Relaxed structures: Pm-3n V3Sb(110) on R-3m LiPb(01-12)

1 cell of V3Sb(110) on 2 of LiPb(01-12), with [001] along [2-1-10]; the film is strained by +1.7% and +1.5% in the plane and −1.0% along its normal. The learned potential PET-MAD placed the film on the substrate, for up to three pairs of terminations. DFT then relaxed up to 6 Å on each side of the interface, with the rest of the substrate held and the rest of the film rigid, and the same atoms of each slab alone.

The interface (10 Li, 10 Pb, 8 Sb and 24 V atoms), relaxed in r2SCAN+rVV10:
52
Lattice="0 4.9729 0 -7.0423 0 0 0 0 38.4" pbc="T T F"
Li -7.026 0.011 7.053
Li -3.505 0.011 7.053
Pb -5.269 2.499 7.056
Pb -1.748 2.499 7.056
Pb -5.265 0.014 9.499
Pb -1.744 0.014 9.499
Li -7.023 2.501 9.584
Li -3.502 2.501 9.584
Li -7.023 0 12.027
Li -3.502 0 12.027
Pb -5.263 2.486 12.027
Pb -1.742 2.486 12.027
Pb -1.84 0.022 14.44
Pb -5.229 0.018 14.536
Li -6.948 2.512 14.535
Li -3.646 2.504 14.595
Li -0.175 4.963 16.756
Pb -1.77 2.584 16.862
Li -3.094 0.177 17.349
Pb -5.857 2.374 17.51
V -3.52 2.773 18.881
V -5.457 4.872 18.864
V -0.885 1.192 19.598
V -0.86 3.753 19.607
V -3.608 4.967 20.297
V -5.285 2.496 20.381
Sb -2.657 2.469 21.337
Sb -6.179 0.014 21.375
V -0.038 2.5 22.137
V -1.771 4.964 22.127
V -4.421 1.249 23.035
V -4.425 3.723 23.024
V -1.759 2.483 23.881
V -0.071 4.967 23.882
Sb -6.19 2.482 24.719
Sb -2.67 4.968 24.718
V -3.556 2.481 25.558
V -5.302 4.969 25.558
V -0.91 1.24 26.433
V -0.91 3.726 26.433
V -5.29 2.482 27.318
V -3.573 4.969 27.314
Sb -2.669 2.482 28.118
Sb -6.194 4.969 28.118
V -0.094 2.484 29.006
V -1.73 4.97 29.009
V -4.432 1.239 29.789
V -4.434 3.725 29.79
V -1.81 2.484 30.679
V -0.015 4.968 30.678
Sb -6.186 2.481 31.555
Sb -2.682 4.97 31.557

The strained slab of Pm-3n V3Sb(110) alone (8 Sb and 24 V atoms), relaxed in r2SCAN+rVV10:
32
Lattice="0 4.9729 0 -7.0423 0 0 0 0 25.92" pbc="T T F"
V -3.502 2.421 6.583
V -5.459 4.931 6.585
V -0.963 1.264 7.446
V -0.968 3.742 7.447
V -3.666 0.013 7.922
V -5.309 2.498 7.916
Sb -6.203 0.013 9.102
Sb -2.775 2.5 9.103
V -1.805 0.011 9.861
V -0.13 2.497 9.86
V -4.488 1.255 10.779
V -4.488 3.741 10.779
V -0.136 0.013 11.617
V -1.795 2.499 11.617
Sb -2.728 0.012 12.45
Sb -6.248 2.499 12.451
V -5.36 0.013 13.29
V -3.614 2.498 13.29
V -0.968 1.257 14.165
V -0.968 3.743 14.165
V -3.631 0.013 15.046
V -5.348 2.499 15.05
Sb -2.727 2.499 15.85
Sb -6.252 0.013 15.85
V -1.788 0.014 16.741
V -0.151 2.501 16.738
V -4.49 1.256 17.521
V -4.491 3.742 17.522
V -0.072 0.012 18.41
V -1.868 2.501 18.411
Sb -2.74 0.014 19.289
Sb -6.244 2.498 19.287

The interface (10 Li, 10 Pb, 8 Sb and 24 V atoms), relaxed in r2SCAN+rVV10:
52
Lattice="0 4.9729 0 -7.0423 0 0 0 0 38.4" pbc="T T F"
Li -7.026 0.011 6.561
Li -3.505 0.011 6.561
Pb -5.269 2.499 6.564
Pb -1.748 2.499 6.564
Pb -5.265 0.014 9.008
Pb -1.744 0.014 9.008
Li -7.023 2.501 9.092
Li -3.502 2.501 9.092
Li -7.023 0 11.536
Li -3.502 0 11.536
Pb -5.263 2.486 11.536
Pb -1.742 2.486 11.536
Pb -5.265 0.062 13.989
Li -3.515 2.538 13.994
Li -6.9 2.566 14
Pb -1.699 0.116 14.112
Li -3.709 4.568 16.332
Pb -1.414 2.625 16.381
Li -6.528 0.291 16.836
Pb -5.414 2.756 17.959
Sb -1.925 0.294 18.298
V -2.723 2.799 19.048
V -4.627 0.276 19.126
V -0.123 1.572 19.988
V -0.109 4.067 19.986
V -4.493 2.839 20.7
V -2.852 0.353 20.79
Sb -1.909 2.834 21.628
Sb -5.416 0.346 21.668
V -0.994 0.342 22.441
V -6.336 2.828 22.425
V -3.649 1.59 23.33
V -3.648 4.071 23.33
V -6.306 0.348 24.199
V -1.008 2.832 24.2
Sb -1.897 0.347 25.037
Sb -5.417 2.834 25.038
V -4.529 0.349 25.878
V -2.784 2.833 25.877
V -0.143 1.598 26.712
V -0.143 4.071 26.712
V -4.5 2.834 27.625
V -2.797 0.347 27.656
Sb -5.459 0.348 28.396
Sb -1.871 2.832 28.415
V -6.364 2.837 29.368
V -0.975 0.347 29.49
V -3.673 1.591 30.045
V -3.673 4.078 30.043
V -0.963 2.841 30.906
V -6.152 0.349 30.957
Sb -5.359 2.835 31.929

The strained slab of Pm-3n V3Sb(110) alone (8 Sb and 24 V atoms), relaxed in r2SCAN+rVV10:
32
Lattice="0 4.9729 0 -7.0423 0 0 0 0 26.88" pbc="T T F"
Sb -1.764 0.165 6.534
V -2.458 2.642 7.509
V -4.479 4.861 7.539
V -0.132 1.586 8.393
V -0.099 4.013 8.436
V -4.431 2.877 9
V -2.813 0.316 9.076
Sb -5.361 0.366 10.042
Sb -1.904 2.806 10.086
V -6.308 2.828 10.842
V -0.938 0.31 10.857
V -3.634 4.064 11.741
V -3.635 1.572 11.757
V -6.281 0.333 12.599
V -0.983 2.816 12.601
Sb -1.873 0.331 13.438
Sb -5.393 2.818 13.439
V -4.505 0.333 14.279
V -2.759 2.818 14.278
V -0.118 1.582 15.112
V -0.119 4.055 15.113
V -4.475 2.818 16.026
V -2.772 0.331 16.057
Sb -5.434 0.332 16.797
Sb -1.846 2.817 16.816
V -6.34 2.821 17.769
V -0.951 0.331 17.891
V -3.648 1.575 18.446
V -3.649 4.063 18.444
V -0.939 2.825 19.307
V -6.128 0.333 19.357
Sb -5.334 2.819 20.329
